Relaxed surfaces of Sr2ZrGeO6 (Fm-3m)

Miller indices refer to the conventional cell with roughly a = 7.9 Å. A slab's termination, or an adsorbate's site, needn't be the most stable one. Unless it was free, the lattice is the bulk crystal's, which may come from another functional.

A (100) slab (3 Ge, 18 O, 6 Sr and 3 Zr atoms), relaxed in r2SCAN with the first 10 atoms held:
30
Lattice="5.6039 0 0 0 5.6039 0 0 0 25.3945" pbc="T T F"
O 2.802 2.802 11.663
O 0 0 11.839
Sr 2.802 0 11.751
Sr 0 2.802 11.751
Ge 0 0 13.732
O 1.339 1.339 13.732
O 4.265 1.339 13.732
Zr 2.802 2.802 13.732
O 1.339 4.265 13.732
O 4.265 4.265 13.732
O 0 0 7.695
O 2.802 2.802 7.839
Sr 2.802 0 7.966
Sr 0 2.802 7.966
Zr 0 0 9.742
Ge 2.802 2.802 9.717
O 1.462 1.462 9.766
O 4.142 1.462 9.766
O 1.462 4.142 9.766
O 4.142 4.142 9.766
O 0 0 15.702
Sr 2.802 0 15.82
Sr 0 2.802 15.82
O 2.802 2.802 15.764
Ge 2.802 2.802 17.565
Zr 0 0 17.69
O 1.474 1.474 17.694
O 4.13 1.474 17.694
O 1.474 4.13 17.694
O 4.13 4.13 17.694

A (311) slab (10 Ge, 60 O, 20 Sr and 10 Zr atoms), relaxed in r2SCAN with the first 38 atoms held:
100
Lattice="9.7063 0 0 3.2354 10.7307 0 0 0 27.3476" pbc="T T F"
O 9.634 1.42 11.855
Sr 4.853 1.463 11.882
O 10.479 4.222 11.855
Sr 6.471 6.829 11.882
O 11.252 6.785 11.855
O 12.097 9.587 11.855
O 5.626 4.157 11.961
O 7.244 9.522 11.961
Zr 1.618 2.439 12.479
Zr 3.235 7.804 12.479
O 7.316 0.721 12.997
O 8.933 6.086 12.997
O 2.463 0.656 13.103
Sr 8.089 3.414 13.076
O 3.307 3.458 13.103
O 4.08 6.021 13.103
O 4.925 8.823 13.103
Sr 9.706 8.78 13.076
Ge 4.853 4.39 13.674
Ge 6.471 9.755 13.674
O 5.626 2.759 14.245
O 6.399 5.322 14.245
O 7.244 8.124 14.245
O 8.017 10.687 14.245
Sr 0 0 14.271
Sr 1.618 5.365 14.271
O 10.479 2.694 14.351
O 12.097 8.059 14.351
Zr 6.471 0.976 14.869
Zr 8.089 6.341 14.869
O 4.08 4.623 15.386
O 5.698 9.988 15.386
Sr 3.235 1.951 15.466
O 8.161 1.994 15.493
O 8.933 4.558 15.493
Sr 4.853 7.316 15.466
O 9.778 7.36 15.493
O 10.551 9.923 15.493
O 8.625 0.434 6.783
Zr 3.495 10.43 7.829
O 3.846 8.308 7.975
Sr 6.773 1.031 8.26
O 1.74 0.847 8.408
O 7.655 3.667 8.354
O 9.14 8.686 8.355
O 2.462 3.419 8.471
Sr 8.272 6.277 8.468
Ge 3.218 1.944 9.015
O 5.608 5.815 9.074
Ge 4.921 7.426 9.058
O 4.228 0.417 9.153
Sr 9.878 3.12 9.341
O 4.84 2.841 9.466
O 6.282 8.423 9.497
O 12.18 10.729 9.514
O 10.392 5.679 9.569
Sr 11.179 8.145 9.617
Zr 6.511 3.864 9.944
Zr 8.15 9.334 9.909
Sr 3.14 4.788 10.504
O 3.934 7.412 10.528
O 7.383 2.083 10.639
O 2.569 1.979 10.722
O 9.811 10.299 10.687
O 8.049 5.024 10.765
O 8.848 7.538 10.804
Sr 4.929 10.319 10.875
Ge 8.1 0.484 11.287
Ge 9.671 5.872 11.278
Ge 9.742 2.908 16.069
Ge 11.313 8.296 16.06
O 0.858 1.241 16.544
Sr 8.013 9.192 16.472
O 1.658 3.755 16.583
O 7.138 6.8 16.625
O 2.324 6.697 16.709
O 3.131 9.212 16.661
O 5.772 1.367 16.82
Sr 6.566 3.991 16.843
Zr 3.195 4.915 17.403
Zr 4.791 10.177 17.439
Sr 8.234 0.635 17.731
O 9.021 3.101 17.778
O 10.468 8.781 17.834
O 3.424 0.356 17.851
O 4.867 5.939 17.881
Sr 9.535 5.66 18.007
O 5.478 8.363 18.195
Ge 4.785 1.353 18.29
O 4.099 2.965 18.274
Ge 6.488 6.836 18.332
Sr 1.435 2.503 18.88
O 7.245 5.36 18.876
O 7.967 7.933 18.939
O 0.566 0.094 18.993
O 2.052 5.113 18.993
Sr 2.933 7.748 19.087
O 5.861 0.471 19.372
Zr 9.447 9.081 19.518
O 10.787 8.345 20.564

A (210) slab (6 Ge, 36 O, 12 Sr and 6 Zr atoms), relaxed in r2SCAN with the first 24 atoms held:
60
Lattice="7.9252 0 0 -3.9626 8.8606 0 0 0 26.0327" pbc="T T F"
O 3.963 1.693 11.205
Sr -1.981 6.202 11.244
Sr 1.981 6.202 11.244
O 0 1.851 11.284
Ge 0 3.544 12.13
O 1.893 3.544 12.13
Zr 3.963 3.544 12.13
O 6.032 3.544 12.13
O 0 8.014 12.052
O 3.963 7.935 12.209
Sr 1.981 0.886 13.016
Sr 5.944 0.886 13.016
O 0 5.238 12.977
O 3.963 5.395 13.056
O 0 2.698 13.824
O -2.069 7.088 13.902
Zr 0 7.088 13.902
O 2.069 7.088 13.902
Ge 3.963 7.088 13.902
O 3.963 2.619 13.981
O 3.963 8.782 14.749
O 3.963 0.079 14.828
Sr -1.981 4.43 14.788
Sr 1.981 4.43 14.788
O 0.497 6.418 6.91
Sr 1.732 8.292 7.781
O 2.459 4.639 8.183
O -2.258 5.084 8.244
Zr -0.17 5.536 8.384
O -0.224 1.135 8.609
O 4.082 0.951 8.732
Ge 3.956 5.325 8.726
O 3.69 6.999 9.207
Sr 2.01 2.411 9.314
Sr 5.961 2.571 9.627
O 0.049 7.075 9.565
Zr 0.008 0.038 10.252
Ge 3.951 0.026 10.326
O -0.007 4.347 10.253
O 4.099 4.543 10.327
O -1.899 8.812 10.375
O 1.895 8.789 10.431
O 2.067 1.844 15.601
Ge 3.974 1.746 15.706
O 5.862 1.821 15.658
O -0.136 6.09 15.706
Zr -0.008 1.734 15.781
O 3.969 6.286 15.78
Sr -1.998 8.062 16.406
O 3.914 3.558 16.468
Sr 1.953 8.222 16.718
O 0.273 3.633 16.826
O 3.843 0.821 17.3
Ge 0.007 5.308 17.306
O 0.224 0.637 17.424
Zr 4.133 5.096 17.649
O -1.705 5.549 17.789
O 1.503 5.994 17.85
Sr 2.23 2.341 18.252
O 3.466 4.215 19.123

A (211) slab (7 Ge, 42 O, 14 Sr and 7 Zr atoms), relaxed in r2SCAN with the first 26 atoms held:
70
Lattice="5.6039 0 0 0 13.7268 0 0 0 26.7959" pbc="T T F"
O 2.802 5.77 11.708
Ge 0 2.288 11.78
Sr 0 5.719 11.78
Zr 0 9.151 11.78
Sr 0 12.583 11.78
O 2.802 12.532 11.852
O 1.339 3.381 12.553
O 4.265 3.381 12.553
O 1.463 10.346 12.625
O 4.141 10.346 12.625
O 0 1.195 13.326
Sr 2.802 1.144 13.398
Zr 2.802 4.576 13.398
Sr 2.802 8.007 13.398
Ge 2.802 11.439 13.398
O 0 7.956 13.47
O 1.339 5.77 14.243
O 4.265 5.77 14.243
O 1.463 12.532 14.171
O 4.141 12.532 14.171
O 2.802 10.346 14.944
Zr 0 0 15.016
Sr 0 3.432 15.016
Ge 0 6.863 15.016
Sr 0 10.295 15.016
O 2.802 3.381 15.088
O 0.059 3.378 7.31
O -0.001 10.469 7.387
Sr 5.54 1.32 8.449
Sr 5.493 8.287 8.47
Zr 5.57 4.692 8.633
O 2.916 1.514 8.696
O 2.887 8.251 8.738
Ge 5.569 11.533 8.69
O 3.98 5.708 9.237
O 4.166 12.485 9.168
O 1.24 12.661 9.159
O 1.353 5.944 9.316
Zr 2.789 0.109 10.022
Ge 2.792 6.985 10.026
O 0.021 10.379 10.092
O 5.599 3.418 10.18
Sr 2.781 10.265 10.224
Sr 2.799 3.43 10.284
O 4.257 7.88 10.924
O 1.336 1.225 11.006
O 4.3 1.17 11.027
O 1.527 8.018 11.008
O 4.077 1.134 15.788
O 4.268 7.926 15.79
O 1.304 7.981 15.769
O 1.347 1.271 15.872
Sr 2.805 5.721 16.512
O 0.005 5.733 16.616
Sr 2.823 12.613 16.572
O 5.583 12.498 16.704
Ge 2.812 2.166 16.77
Zr 2.815 9.042 16.774
O 4.251 3.207 17.48
O 1.624 3.443 17.559
O 4.364 10.217 17.637
O 1.438 10.393 17.628
O 2.717 0.9 18.058
O 2.688 7.638 18.1
Ge 0.035 11.345 18.106
Zr 0.034 4.459 18.163
Sr 0.111 0.865 18.326
Sr 0.064 7.831 18.347
O 0.001 12.409 19.409
O 5.545 5.773 19.486
